Relaxed structures: amorphous SiO2/HfO2 with an oxide layer of 75% Y and 25% Zr

Each slab has the added oxide between SiO2 below and HfO2 above. Learned potentials melted, quenched and relaxed it. DFT then relaxed only its middle, for up to 12 steps.

A slab (Hf24O109Si24Y6Zr2), relaxed in r2SCAN:
165
Lattice="10.5 0 0 0 10.5 0 0 0 29" pbc="T T F"
O 3.771 7.743 5.254
O 9.585 5.311 5.357
O 9.933 0.17 5.532
O 9.465 2.635 5.48
O 1.26 6.575 5.531
O 5.697 9.625 5.534
O 1.648 9.165 5.631
O 7.476 1.032 5.894
Si 2.315 7.725 5.95
O 9.752 8.157 5.91
O 6.062 6.858 6.025
Si 5.131 8.196 6.041
Si 10.224 6.617 6.095
Si 9.016 1.282 6.248
O 4.958 1.707 6.231
Si 0.182 9.459 6.247
Si 9.757 3.975 6.285
Si 6.038 0.501 6.357
O 5.662 4.224 6.599
O 0.708 3.971 7.002
Si 4.71 3.021 7.169
O 3.136 3.356 7.197
Si 5.891 5.716 7.199
O 8.655 4.036 7.474
O 2.402 7.455 7.56
O 4.741 8.423 7.611
O 9.818 6.382 7.667
O 0.458 9.829 7.823
O 6.136 0.165 7.917
O 9.345 1.273 7.869
Si 1.774 3.389 8.068
O 4.539 5.926 8.09
O 7.151 5.95 8.188
Si 8.667 5.42 8.308
Si 3.788 7.325 8.367
O 1.317 1.88 8.498
Si 0.189 0.711 8.657
O 5.104 2.772 8.713
Si 6.156 0.226 9.545
O 1.983 4.13 9.501
O 8.865 5.252 9.921
O 3.649 7.601 9.902
O 7.556 9.93 9.911
O 0.197 0.149 10.169
Si 5.48 3.054 10.222
O 4.862 10.125 10.252
O 6.304 1.666 10.464
O 6.423 4.337 10.483
O 4.107 3.417 10.997
Si 2.65 4.168 10.999
Si 7.873 4.712 11.097
O 1.451 8.18 11.126
Si 2.852 7.333 11.272
Si 0.517 9.525 11.345
O 2.669 5.74 11.388
Si 8.016 9.62 11.428
O 8.516 3.289 11.587
O 9.48 8.928 11.609
O 6.77 8.816 12.125
O 8.124 0.56 12.181
O 1.892 3.455 12.235
O 7.664 5.753 12.342
Y 4.632 9.898 12.322
O 3.878 7.835 12.435
O 1.272 10.344 12.492
Si 8.279 2.085 12.614
Zr 6.22 7.166 13.361
O 6.986 2.444 13.593
O 4.657 1.051 13.71
O 9.461 2.111 13.701
Si 1.853 3.979 13.823
O 0.694 5.075 13.883
O 3.248 4.769 14.219
Y 9.338 5.9 14.185
Y 0.742 0.867 14.297
O 7.766 7.527 14.417
O 5.365 8.78 14.437
Si 5.672 1.938 14.507
O 1.755 2.679 14.76
O 5.52 5.937 14.841
O 10.291 9.341 14.784
O 5.194 3.323 15.172
O 8.538 4.367 15.33
Si 4.459 4.77 15.262
Zr 8.324 2.503 15.504
O 6.542 1.211 15.725
O 2.528 10.013 15.66
Y 8.418 9.01 15.796
O 2.671 7.345 15.893
Hf 4.111 8.792 15.918
O 9.662 1.122 16.029
O 9.953 7.101 16.049
Hf 1.019 8.493 16.072
O 4.175 5.047 16.863
O 4.745 10.082 17.371
O 0.666 9.982 17.525
Y 2.726 0.956 17.646
O 4.491 7.589 17.638
O 7.974 7.708 17.621
O 4.59 2.176 17.733
O 7.997 2.36 17.676
O 1.002 5.074 17.684
O 7.993 10.265 17.687
O 0.916 2.199 17.837
O 8.143 5.087 17.8
Y 6.285 6.183 17.753
Hf 2.716 6.217 17.903
O 1.086 7.549 17.934
Hf 6.259 0.979 17.97
Hf 9.78 6.204 18.028
Hf 9.747 0.982 18.086
Hf 1.056 3.612 19.24
O 6.094 4.637 19.233
O 2.765 9.915 19.224
Hf 4.487 3.413 19.307
Hf 8.023 3.684 19.281
O 2.922 4.704 19.254
Hf 4.531 8.818 19.293
Hf 7.948 8.865 19.301
Hf 0.972 8.932 19.372
O 6.199 10.025 19.463
O 9.831 4.724 19.55
O 9.728 10.014 19.588
O 6.319 2.149 19.705
O 2.756 2.201 19.735
O 9.666 2.228 19.73
O 2.863 7.379 19.709
O 6.26 7.472 19.693
O 9.696 7.458 19.687
O 1.004 3.326 21.386
O 4.51 3.325 21.38
O 8.008 3.326 21.383
O 1.009 8.577 21.396
O 4.511 8.578 21.396
O 8.012 8.58 21.398
O 1.008 0.799 21.584
O 4.509 0.798 21.583
O 8.009 0.799 21.591
O 1.01 6.051 21.584
O 4.51 6.051 21.579
O 8.009 6.054 21.585
Hf 2.759 1.915 21.866
Hf 6.259 1.914 21.868
Hf 9.758 1.917 21.872
Hf 2.76 7.168 21.877
Hf 6.259 7.169 21.876
Hf 9.76 7.169 21.878
Hf 1.009 4.58 22.97
Hf 4.509 4.578 22.965
Hf 8.007 4.578 22.968
Hf 1.009 9.833 22.979
Hf 4.508 9.832 22.98
Hf 8.009 9.831 22.983
O 2.76 3.287 23.336
O 6.258 3.284 23.337
O 9.755 3.286 23.343
O 2.759 0.482 23.401
O 6.255 0.48 23.404
O 9.76 0.482 23.405
O 2.761 5.727 23.398
O 6.257 5.726 23.398
O 9.759 5.727 23.398
O 2.759 8.539 23.35
O 6.26 8.536 23.352
O 9.762 8.539 23.354

A slab (Hf24O109Si24Y6Zr2), relaxed in r2SCAN:
165
Lattice="10.5 0 0 0 10.5 0 0 0 29" pbc="T T F"
O 0.125 0.099 5.119
O 0.422 7.996 5.177
O 2.744 9.601 5.326
O 8.546 9.056 5.423
O 8.246 1.367 5.544
Si 1.164 9.407 5.585
O 7.656 3.997 5.728
O 8.871 6.288 5.686
Si 9.131 0.048 5.826
Si 9.46 7.758 5.907
O 4.395 0.877 6.276
O 6.388 6.367 6.263
O 4.925 8.612 6.341
Si 7.792 2.586 6.533
Si 7.702 5.45 6.462
Si 3.871 9.848 6.511
O 3.899 6.18 6.984
Si 5.206 7.167 7.024
O 3.931 3.467 7.087
O 6.352 2.299 7.187
O 1.158 9.436 7.197
Si 4.771 2.083 7.319
O 9.624 7.905 7.542
O 9.299 10.493 7.455
O 8.867 2.793 7.745
Si 3.706 4.853 7.919
Si 10.282 9.322 8.003
O 7.91 5.144 8.068
O 3.472 9.816 8.099
O 2.251 5.004 8.618
O 5.641 7.363 8.589
O 4.45 1.598 8.832
Si 8.786 3.986 8.855
O 4.83 4.925 9.096
Si 4.081 0.137 9.336
O 10.295 4.335 9.367
O 10.233 9.385 9.638
Si 5.117 6.391 9.787
O 5.446 9.923 9.784
Si 1.347 4.498 9.869
O 7.924 3.49 10.129
O 3.683 7.003 10.249
O 1.915 3.065 10.512
O 3.11 0.498 10.611
O 1.476 5.707 10.927
O 7.766 9.172 10.865
O 6.158 6.327 10.972
Si 9.427 9.146 11.032
Si 6.441 10.132 11.033
O 6.943 1.167 11.068
Si 2.779 1.996 11.399
Si 7.694 2.572 11.412
Si 2.596 6.782 11.45
O 9.654 7.67 11.639
O 4.265 2.622 11.726
O 2.126 8.246 11.902
O 9.746 10.276 12.142
O 9.086 2.261 12.169
O 5.621 9.497 12.284
O 6.731 3.313 12.504
Y 6.737 7.466 12.548
O 3.44 6.031 12.64
O 2.225 1.367 12.755
Y 3.283 9.806 12.773
Si 5.252 2.772 12.995
Si 9.722 6.924 13.111
Si 9.319 0.982 13.151
O 8.3 6.115 13.204
O 0.467 6.013 13.427
O 5.458 1.343 13.799
O 7.959 0.684 14.005
O 4.861 3.855 14.084
Si 4.019 6.475 14.08
O 10.461 1.26 14.227
O 5.657 6.425 14.161
O 3.784 8.102 14.244
O 9.527 8.157 14.203
Y 7.381 4.788 14.775
Si 6.654 1.054 14.919
O 3.089 0.058 14.971
O 9.232 3.999 15.087
Y 0.621 4.682 15.074
O 3.238 5.691 15.272
Zr 1.409 0.937 15.459
O 6.738 2.443 15.809
O 6.313 10.237 15.841
Y 4.022 3.877 16.004
Y 4.32 9.109 16.021
O 1.906 2.89 16.051
Zr 9.783 8.016 16.14
O 8.029 6.622 16.216
O 0.72 9.682 16.244
O 0.608 6.55 16.28
O 5.782 4.717 17.085
O 5.756 8.184 17.671
O 3.034 8.386 17.745
O 8.493 8.698 17.703
O 2.867 1.037 17.841
O 0.385 1.207 17.795
Hf 6.925 6.313 17.835
O 5.58 1.134 17.907
O 8.118 1.152 17.858
Hf 6.865 2.827 17.93
O 0.377 4.51 17.868
O 2.918 4.632 17.907
O 8.072 4.523 17.981
Hf 6.833 9.987 18.096
Hf 1.528 2.849 18.224
Hf 1.406 6.273 18.18
O 0.471 8.105 18.186
Hf 1.461 9.903 18.269
O 5.304 3.084 19.308
Hf 4.191 1.126 19.377
Hf 9.401 1.171 19.411
Hf 9.425 4.551 19.422
O 5.306 6.323 19.352
Hf 4.253 8.129 19.355
Hf 4.167 4.711 19.477
Hf 9.408 8.188 19.483
O 5.32 9.849 19.572
O 0.066 2.853 19.709
O 0.009 6.277 19.658
O 7.984 6.569 19.659
O 0.038 9.983 19.718
O 2.769 6.472 19.816
O 7.996 2.821 19.852
O 2.794 2.853 19.853
O 2.797 9.893 19.878
O 7.984 9.907 19.874
O 3.891 1.154 21.516
O 9.143 1.155 21.528
O 3.891 4.661 21.521
O 9.142 4.658 21.529
O 3.89 8.154 21.518
O 9.143 8.152 21.528
O 1.364 1.154 21.714
O 6.615 1.155 21.718
O 1.361 4.658 21.708
O 6.616 4.656 21.718
O 1.36 8.151 21.714
O 6.615 8.156 21.72
Hf 2.48 2.907 21.996
Hf 7.733 2.905 22.008
Hf 2.481 6.405 22
Hf 7.733 6.407 22.012
Hf 2.479 9.903 21.998
Hf 7.731 9.905 22.01
Hf 5.141 1.154 23.102
Hf 10.398 1.153 23.109
Hf 5.145 4.655 23.105
Hf 10.399 4.654 23.109
Hf 5.14 8.155 23.106
Hf 10.396 8.152 23.112
O 1.045 2.907 23.525
O 3.848 2.906 23.47
O 6.289 2.905 23.529
O 9.102 2.905 23.483
O 1.045 6.4 23.532
O 3.847 6.414 23.479
O 6.288 6.404 23.534
O 9.1 6.411 23.488
O 1.046 9.902 23.531
O 3.848 9.906 23.471
O 6.289 9.906 23.534
O 9.104 9.907 23.481

A slab (Hf24O109Si24Y6Zr2), relaxed in r2SCAN:
165
Lattice="10.5 0 0 0 10.5 0 0 0 29" pbc="T T F"
O 7.008 1.477 5.182
O 7.602 4.289 5.215
O 7.91 9.407 5.267
O 3.692 1.853 5.382
O 8.846 6.849 5.44
O 3.615 4.779 5.482
O 2.352 7.379 5.557
O 5.194 10.15 5.586
O 0.074 8.82 5.79
Si 6.789 10.482 5.826
O 2.514 9.981 5.884
Si 7.038 2.917 5.951
Si 9.007 8.393 5.993
Si 3.836 0.393 6.136
Si 3.943 3.288 6.136
Si 7.943 5.652 6.087
Si 2.973 6.073 6.305
Si 1.629 8.667 6.278
O 6.534 6.389 6.399
O 5.534 3.272 6.492
O 8.116 2.613 7.117
O 1.665 5.462 7.056
O 4.109 6.675 7.311
O 2.869 3.189 7.366
O 6.96 10.434 7.447
O 8.678 5.124 7.451
O 8.649 8.45 7.591
O 3.984 0.674 7.741
O 0.127 3.354 7.67
Si 5.672 6.67 7.73
Si 1.584 4.051 7.834
O 1.655 8.47 7.904
Si 9.042 3.619 7.965
O 6.181 8.06 8.426
Si 7.398 9.168 8.367
O 5.913 5.393 8.698
O 10.443 6.721 9.246
Si 3.749 0.863 9.329
Si 0.91 8.021 9.253
O 1.78 4.468 9.364
O 9.076 3.331 9.578
O 3.213 2.311 9.806
O 0.026 9.278 9.843
O 7.919 9.482 9.882
O 7.992 5.91 9.957
O 2.643 10.326 9.961
O 5.151 0.604 10.133
Si 6.416 5.64 10.277
O 2.151 7.73 10.266
Si 2.374 3.501 10.479
Si 9.441 6.296 10.465
Si 9.226 9.149 10.821
Si 9.887 3.456 10.997
Si 2.699 9.042 11.011
O 0.977 2.815 11.113
O 5.722 6.818 11.072
O 6.351 4.314 11.283
O 10.067 5.053 11.305
O 3.263 4.406 11.436
O 9.261 7.615 11.396
O 4.259 9.044 11.455
Si 4.915 0.085 11.661
O 9.129 2.667 12.135
O 9.341 10.049 12.158
O 1.795 9.345 12.307
O 3.828 1.025 12.438
Y 1.531 1.003 12.721
O 6.043 10.223 12.726
Si 6.289 4.533 12.899
Si 3.311 5.047 12.941
Y 5.715 7.881 12.98
O 3.198 6.629 13.119
O 7.02 5.905 13.367
O 4.775 4.6 13.543
O 2.182 4.132 13.681
O 6.85 3.308 13.815
Si 8.962 9.705 13.775
O 8.026 8.386 13.908
Zr 8.752 2.434 14.118
O 8.218 0.511 14.334
Y 2.127 8.243 14.343
O 0.21 1.774 14.357
O 2.419 0.298 14.538
Y 4.61 0.381 14.546
O 4.345 8.759 14.514
O 10.409 9.555 14.551
Y 8.738 6.419 14.685
O 0.51 6.47 14.658
O 9.52 4.28 14.772
Zr 0.984 4.609 15.143
Hf 0.886 0.517 15.855
O 4.633 2.091 16.044
Y 6.115 3.675 16.007
O 7.936 2.431 16.121
O 7.398 5.575 16.289
O 1.821 2.225 16.447
O 2.301 5.43 16.413
O 1.91 9.259 16.473
O 10.055 0.635 17.62
Hf 3.354 2.145 17.679
O 4.534 4.091 17.822
O 9.389 7.087 17.764
O 4.456 0.203 17.853
Hf 8.608 2.131 17.923
O 9.751 4.003 17.923
Hf 8.203 5.491 18.073
O 3.905 7.391 18.093
Hf 2.949 9.296 18.142
Hf 2.937 5.49 18.206
O 7.148 3.635 18.37
O 2.099 0.691 18.661
O 7.237 1.08 18.791
O 2.132 3.589 18.756
O 6.579 5.934 19.224
O 1.271 8.85 19.178
O 6.487 8.93 19.205
O 1.27 5.951 19.251
Hf 10.323 7.46 19.425
Hf 0.297 0.224 19.47
Hf 5.664 0.215 19.486
Hf 5.576 4.022 19.571
Hf 0.384 4.064 19.578
Hf 5.309 7.472 19.585
O 4.624 2.19 19.805
O 9.893 2.15 19.863
O 4.178 5.554 19.991
O 9.346 5.601 19.98
O 4.053 9.181 20.007
O 9.434 9.23 19.97
O 2.345 0.411 21.559
O 7.594 0.394 21.558
O 2.345 3.905 21.552
O 7.595 3.895 21.553
O 2.345 7.413 21.556
O 7.595 7.397 21.556
O 4.874 3.902 21.748
O 4.874 0.402 21.752
O 10.124 0.404 21.754
O 10.124 3.902 21.754
O 4.874 7.405 21.75
O 10.122 7.407 21.756
Hf 3.759 2.153 22.037
Hf 9.01 2.151 22.04
Hf 3.762 5.654 22.034
Hf 9.012 5.651 22.039
Hf 3.757 9.154 22.041
Hf 9.008 9.154 22.043
Hf 1.095 0.407 23.146
Hf 6.343 0.397 23.143
Hf 1.099 3.904 23.141
Hf 6.347 3.897 23.138
Hf 1.097 7.407 23.143
Hf 6.345 7.398 23.141
O 7.639 2.146 23.511
O 2.392 2.16 23.514
O 7.644 5.641 23.511
O 2.395 5.657 23.506
O 7.639 9.143 23.517
O 2.39 9.158 23.516
O 5.198 2.15 23.565
O 10.449 2.156 23.57
O 5.201 5.651 23.562
O 10.454 5.656 23.565
O 5.197 9.15 23.569
O 10.447 9.159 23.572

A slab (Hf24O109Si24Y6Zr2), relaxed in r2SCAN:
165
Lattice="10.5 0 0 0 10.5 0 0 0 29" pbc="T T F"
O 0.666 5.363 5.05
O 9.705 2.914 5.132
O 2.442 7.147 5.419
O 4.953 0.424 5.49
O 10.183 0.298 5.559
O 7.594 1.298 5.57
O 0.193 8.203 5.656
O 2.316 9.972 5.657
Si 9.18 1.547 5.908
Si 10.303 4.247 5.865
O 4.221 5.457 5.898
Si 0.956 6.766 5.873
O 5.508 2.968 6.026
O 4.506 8.368 6.118
Si 0.749 9.684 6.122
Si 6.073 1.426 6.172
O 6.653 5.391 6.163
Si 3.874 9.891 6.193
O 9.153 5.271 6.324
Si 3.725 6.947 6.355
Si 5.353 4.503 6.543
O 0.578 3.699 7.187
Si 7.882 5.614 7.169
O 9.308 1.839 7.507
O 0.909 6.389 7.472
O 6.154 0.969 7.738
O 7.91 7.113 7.819
O 0.769 9.697 7.755
O 3.804 10.355 7.757
O 3.369 6.848 7.952
O 5.13 4.514 8.164
Si 10.492 2.656 8.282
O 7.689 4.542 8.39
Si 4.909 0.551 8.707
O 1.204 1.643 8.66
Si 2.011 6.292 8.658
Si 1.243 0.044 9.108
O 2.094 4.822 9.204
Si 6.246 4.69 9.297
Si 7.792 7.046 9.466
O 4.431 1.817 9.602
O 5.417 9.853 9.634
O 10.432 3.395 9.738
O 6.473 6.183 9.847
O 1.658 7.327 9.84
O 2.57 0.125 10.101
O 7.541 8.477 10.088
O 9.083 6.342 10.188
O 0.377 9.634 10.221
Si 1.31 4.057 10.387
O 5.565 3.874 10.489
Si 4.292 2.882 10.84
Si 6.167 9.013 10.775
Si 1.129 8.367 10.938
O 2.608 3.27 10.979
O 0.625 5.09 11.45
O 5.166 7.975 11.499
Si 9.873 6.159 11.572
Si 2.793 10.422 11.712
O 0.151 7.566 11.947
O 2.386 8.827 11.905
O 6.78 9.998 11.911
O 4.319 0.156 12.098
O 4.497 2.645 12.392
O 1.86 0.777 12.714
O 6.851 4.08 13.047
O 9.219 5.862 12.999
Si 5.679 10.49 12.979
O 3.015 5.96 13.348
Hf 4.353 7.464 13.279
O 6.538 1.214 13.652
Y 3.268 3.755 13.834
Si 6.627 2.833 13.988
O 6.016 6.801 14.02
Y 0.795 5.953 14.126
O 5.246 9.387 14.063
O 1.111 3.923 14.17
Si 1.604 0.618 14.352
Y 7.679 5.406 14.518
O 0.101 1.12 14.677
O 1.711 9.552 14.765
O 8.014 2.872 14.925
O 5.306 3.142 14.906
O 2.843 1.441 15.106
O 3.919 7.781 15.35
Y 8.182 0.583 15.398
O 7.689 9.011 15.408
Y 10.315 3.078 15.708
Zr 6.021 8.114 15.747
O 9.614 5.263 15.848
O 1.461 6.606 16.108
O 3.159 3.888 16.152
Zr 2.24 8.375 16.299
O 6.161 0.999 16.438
Hf 4.305 2.278 16.421
O 6.625 6.278 16.51
O 9.351 1.48 17.017
O 0.752 3.905 17.721
Y 2.711 5.352 17.726
O 5.362 8.854 17.652
O 0.797 9.183 17.701
O 5.164 3.724 17.803
Hf 9.852 5.485 17.901
O 8.139 4.312 18.076
O 2.952 7.753 18.114
Hf 6.132 0.181 18.233
O 8.09 9.982 18.223
O 4.305 1.303 18.322
Hf 6.343 5.425 18.284
O 8.958 7.151 18.348
Hf 10.156 0.284 18.358
O 1.39 1.281 18.535
O 4.467 6.012 18.891
O 0.989 6.292 18.963
Hf 4.651 7.976 19.424
Hf 1.303 8.192 19.424
O 6.608 1.697 19.505
Hf 1 2.901 19.505
O 6.59 7.011 19.516
Hf 8.067 8.413 19.529
Hf 4.8 2.83 19.552
Hf 8.195 2.961 19.607
O 9.71 1.667 19.794
O 2.896 3.732 19.8
O 9.868 4.244 20.008
O 9.997 9.276 19.996
O 6.221 9.45 20.033
O 6.41 4.159 20.073
O 2.983 9.139 20.102
O 1.151 2.923 21.685
O 4.654 2.921 21.68
O 8.153 2.925 21.679
O 1.16 8.174 21.667
O 4.654 8.172 21.677
O 8.153 8.174 21.67
O 1.158 0.203 21.863
O 4.659 0.199 21.876
O 8.155 0.202 21.871
O 1.159 5.448 21.869
O 4.657 5.448 21.87
O 8.157 5.452 21.868
Hf 9.907 9.589 22.149
Hf 2.908 4.333 22.163
Hf 6.407 4.335 22.159
Hf 9.906 4.337 22.164
Hf 2.906 9.585 22.155
Hf 6.407 9.586 22.161
Hf 1.156 1.668 23.265
Hf 4.658 1.671 23.265
Hf 8.157 1.673 23.263
Hf 1.16 6.925 23.253
Hf 4.658 6.919 23.26
Hf 8.158 6.924 23.256
O 2.906 2.965 23.639
O 6.405 2.966 23.634
O 9.9 2.969 23.641
O 2.901 8.217 23.63
O 6.41 8.214 23.633
O 9.908 8.22 23.62
O 2.903 0.523 23.684
O 6.41 0.523 23.692
O 9.909 0.525 23.681
O 2.909 5.775 23.685
O 6.408 5.773 23.684
O 9.909 5.779 23.683

A slab (Hf24O109Si24Y6Zr2), relaxed in r2SCAN:
165
Lattice="10.5 0 0 0 10.5 0 0 0 30" pbc="T T F"
O 6.724 8.22 5.449
O 9.567 7.525 5.47
O 1.742 6.793 5.926
O 4.538 7.1 5.97
Si 8.147 7.855 6.238
Si 0.199 6.823 6.448
Si 5.357 8.448 6.387
O 7.968 3.675 6.619
O 10.166 5.298 6.698
Si 3.17 6.574 6.698
O 4.016 9.436 6.729
O 6.979 1.038 6.911
O 5.403 3.307 6.899
O 3.407 5.007 6.95
O 8.493 9.266 7.02
O 7.877 6.436 7.083
Si 6.842 2.643 7.247
Si 8.683 5.002 7.304
O 6.141 8.973 7.744
Si 7.304 10.127 7.732
Si 4.506 4.257 7.865
O 0.11 7.643 7.85
O 3.148 7.397 8.103
Si 3.329 9.028 8.178
O 1.824 9.548 8.427
O 5.345 5.358 8.779
O 6.963 2.756 8.857
O 3.683 3.305 8.877
O 8.854 4.557 8.877
Si 0.592 8.653 9.014
O 7.638 0.006 9.258
O 9.391 1.949 9.504
O 4.172 9.455 9.493
O 10.077 9.801 9.497
Si 8.304 3.209 9.694
Si 9.022 0.406 9.969
Si 5.496 5.785 10.341
O 1.209 7.851 10.258
Si 3.653 3.375 10.501
O 5.016 7.286 10.511
O 2.103 3.758 10.854
O 9.459 6.882 10.946
Si 4.647 8.809 10.912
O 6.991 5.859 11.027
O 4.239 2.046 11.112
O 4.603 4.64 11.094
O 7.77 3.208 11.203
O 5.984 9.743 11.266
O 8.538 0.092 11.517
Si 0.431 7.277 11.524
Si 8.135 6.654 11.843
Y 6.151 1.869 11.943
Si 1.335 4.399 12.088
O 1.277 6.026 12.091
O 10.272 3.897 12.155
O 3.748 8.663 12.235
Si 7.337 9.666 12.201
O 7.648 8.097 12.414
O 0.278 8.403 12.663
O 8.686 5.811 13.134
O 6.909 0.091 13.447
O 2.131 4.007 13.442
Si 9.3 4.318 13.397
O 5.382 2.502 13.815
O 8.025 3.619 14.115
Si 0.355 8.872 14.206
O 1.334 10.198 14.248
Y 3.46 8.06 14.255
O 3.926 10.46 14.524
O 10.356 4.036 14.673
O 9.356 9.22 14.7
Y 5.942 4.298 14.765
O 5.004 6.585 14.842
Si 1.506 3.768 14.924
Si 2.506 0.525 15.041
O 1.181 7.712 15.002
Y 5.911 0.809 15.241
O 1.907 2.131 15.172
O 9.21 1.185 15.734
O 2.116 4.845 15.941
Si 8.891 10.076 16.036
O 6.666 2.595 16.122
Zr 8.625 3.036 16.14
O 7.334 9.902 16.432
O 2.53 0.135 16.598
O 3.276 7.603 16.677
O 6.338 5.106 16.808
Hf 1.283 6.606 16.857
Zr 5.106 6.746 16.916
O 10.422 3.267 17.082
O 10.041 5.868 17.06
O 10.098 9.78 17.072
Y 0.765 1.33 17.188
O 8.229 3.272 18.204
O 5.421 8.201 18.251
O 1.133 7.989 18.45
Y 3.204 9.461 18.468
O 5.088 0.296 18.631
O 1.999 2.618 18.567
O 4.859 3.11 18.735
Hf 9.974 4.54 18.669
O 1.577 5.427 18.67
O 4.643 5.687 18.661
O 8.475 0.407 18.83
O 8.412 8.34 18.792
O 1.3 0.132 18.932
Hf 6.57 4.312 18.884
O 8.242 5.594 18.943
Hf 6.786 9.629 19.005
Hf 3.178 4.111 19.222
Hf 10.11 9.437 19.154
O 10.225 2.801 19.985
O 3.198 8.008 20.139
Hf 4.947 1.608 20.229
Hf 1.431 6.862 20.247
Hf 1.544 1.603 20.325
Hf 8.506 1.756 20.279
O 6.772 2.823 20.323
Hf 4.921 6.975 20.309
Hf 8.383 6.995 20.319
O 6.592 8.141 20.514
O 10.224 5.531 20.603
O 10.217 8.042 20.614
O 3.242 0.326 20.653
O 6.659 0.302 20.721
O 6.464 5.521 20.661
O 10.137 0.321 20.792
O 3.213 2.856 20.758
O 3.14 5.539 20.768
O 1.409 1.442 22.392
O 4.921 1.444 22.389
O 8.414 1.449 22.39
O 1.418 6.692 22.384
O 4.913 6.694 22.387
O 8.413 6.697 22.384
O 1.415 4.162 22.581
O 4.914 4.165 22.577
O 8.414 4.17 22.584
O 1.412 9.415 22.582
O 4.914 9.416 22.586
O 8.413 9.42 22.581
Hf 3.163 0.029 22.872
Hf 6.664 0.035 22.874
Hf 10.163 0.034 22.873
Hf 3.164 5.28 22.868
Hf 6.663 5.283 22.867
Hf 10.165 5.281 22.867
Hf 1.413 2.696 23.975
Hf 4.915 2.697 23.971
Hf 8.414 2.696 23.976
Hf 1.412 7.942 23.97
Hf 4.913 7.944 23.973
Hf 8.412 7.947 23.969
O 3.166 1.4 24.342
O 6.668 1.402 24.35
O 3.164 6.648 24.343
O 6.663 6.651 24.341
O 10.166 6.651 24.339
O 10.161 1.401 24.35
O 3.165 3.842 24.398
O 6.661 3.845 24.396
O 10.165 3.844 24.399
O 3.16 9.091 24.401
O 6.664 9.093 24.399
O 10.162 9.092 24.398

A slab (Hf24O109Si24Y6Zr2), relaxed in r2SCAN:
165
Lattice="10.5 0 0 0 10.5 0 0 0 29" pbc="T T F"
O 8.241 4.316 5.081
O 5.349 4.508 5.213
O 0.232 5.026 5.2
O 10.277 2.437 5.602
O 2.716 5.594 5.614
O 0.695 7.567 5.67
Si 9.689 3.949 5.786
O 0.072 10.287 5.849
Si 6.854 4.629 5.895
O 8.18 1.117 6.043
Si 1.188 6.043 6.018
O 2.595 9.152 6.029
Si 3.985 4.705 6.139
O 5.634 1.477 6.262
Si 0.996 9.025 6.337
Si 9.772 1.103 6.401
O 3.477 3.138 6.377
O 6.851 6.189 6.405
O 5.046 8.304 6.842
Si 7.044 1.832 6.957
O 6.988 3.467 7.047
Si 4.295 1.884 7.075
Si 3.743 9.258 7.178
Si 5.669 6.847 7.345
O 3.729 0.395 7.392
O 9.613 4.097 7.413
O 4.532 5.652 7.389
O 0.929 5.877 7.629
O 0.747 9.041 7.948
O 9.845 1.242 8.052
O 7.288 1.22 8.453
O 4.702 2.615 8.459
Si 10.188 5.199 8.452
O 3.22 8.6 8.572
O 8.946 6.193 8.736
O 6.398 7.083 8.77
Si 8.765 1.397 9.24
Si 1.755 8.91 9.206
O 1.962 2.783 9.357
Si 7.698 6.593 9.64
Si 3.56 2.689 9.767
O 0.327 4.771 9.841
O 1.699 10.377 9.879
O 9.641 2.576 9.999
Si 0.636 3.238 10.269
O 1.597 7.837 10.434
O 8.41 0.467 10.521
O 3.959 4.073 10.513
O 7.355 5.221 10.452
O 8.293 7.796 10.568
O 3.542 1.43 10.861
Si 2.498 0.219 11.248
O 7.203 2.659 11.398
O 3.863 6.688 11.404
Si 7.084 4.246 11.706
Si 2.683 7.826 11.677
O 3.334 9.36 11.682
O 0.947 3.221 11.823
Si 4.124 5.081 11.76
Si 7.901 1.235 11.874
Si 8.649 7.983 12.137
O 5.667 4.822 12.302
O 1.3 0.418 12.353
O 9.547 9.324 12.515
O 6.879 0.399 12.722
O 9.326 1.426 12.776
O 8.143 4.454 12.918
O 9.512 6.826 12.883
O 7.179 7.769 12.857
O 3.207 4.87 13.048
Si 10.363 0.141 13.082
O 2.05 7.548 13.147
Y 10.213 3.754 13.451
Y 6.124 9.429 13.993
Zr 7.825 6.129 14.235
Hf 3.324 6.32 14.418
O 0.153 10.374 14.665
Y 0.081 7.638 14.774
O 4.634 7.849 14.817
O 9.593 5.394 15.001
O 4.422 0.095 15.098
O 8.268 7.847 15.142
O 2.315 2.026 15.225
O 10.078 2.597 15.265
O 1.714 6.329 15.517
O 4.069 5.01 15.741
Si 3.541 1.208 15.905
O 7.039 5.308 15.88
O 6.674 9.77 16.104
Hf 0.742 1.268 16.226
O 7.311 2.765 16.407
Hf 4.513 9.017 16.615
O 4.554 2.253 16.669
Y 9.056 3.972 16.655
Hf 5.643 4.092 16.673
O 2.581 0.161 16.81
O 10.07 8.262 16.884
Zr 7.937 8.386 17.086
O 2.974 7.948 17.319
Y 2.732 5.762 17.497
O 5.89 7.763 17.508
Y 6.684 1.065 17.672
O 0.542 2.929 17.673
O 0.208 0.106 17.972
O 4.904 10.327 18.116
O 4.894 5.371 18.173
Hf 1.227 8.733 18.167
O 8.08 9.922 18.357
O 0.889 6.678 18.49
O 6.149 3.19 18.569
O 8.708 4.647 18.903
O 7.963 7.121 18.918
O 2.76 4.352 19.219
Hf 5.971 6.862 19.285
O 8.235 1.701 19.428
Hf 1.204 3.101 19.505
Hf 9.516 0.052 19.616
O 2.969 1.86 19.605
Hf 9.805 6.497 19.65
O 2.394 9.39 19.612
Hf 4.431 3.367 19.726
Hf 3.938 -0.001 19.83
Hf 7.634 3.45 19.991
O 10.304 8.576 19.957
O 5.379 8.49 20.225
O 0.276 1.509 20.318
O 5.444 1.582 20.314
O 0.311 4.843 20.313
O 5.981 4.914 20.357
O 4.19 3.276 21.887
O 9.439 3.27 21.887
O 4.189 6.771 21.886
O 9.438 6.774 21.886
O 4.188 10.27 21.885
O 9.438 10.272 21.888
O 1.469 3.271 22.083
O 6.718 3.271 22.084
O 1.467 6.767 22.083
O 6.718 6.773 22.082
O 1.465 10.27 22.083
O 6.718 10.272 22.083
Hf 0.354 1.521 22.369
Hf 5.606 1.521 22.367
Hf 0.354 5.019 22.37
Hf 5.604 5.022 22.37
Hf 0.353 8.518 22.369
Hf 5.604 8.522 22.369
Hf 2.942 3.27 23.473
Hf 8.191 3.271 23.474
Hf 2.941 6.768 23.473
Hf 8.19 6.771 23.472
Hf 2.94 10.269 23.47
Hf 8.192 10.271 23.474
O 4.238 1.522 23.838
O 9.489 1.524 23.845
O 4.238 5.024 23.845
O 9.485 5.022 23.841
O 4.239 8.521 23.843
O 9.489 8.521 23.845
O 1.797 1.521 23.896
O 7.046 1.521 23.898
O 1.795 5.019 23.899
O 7.044 5.023 23.897
O 1.797 8.519 23.893
O 7.047 8.524 23.896
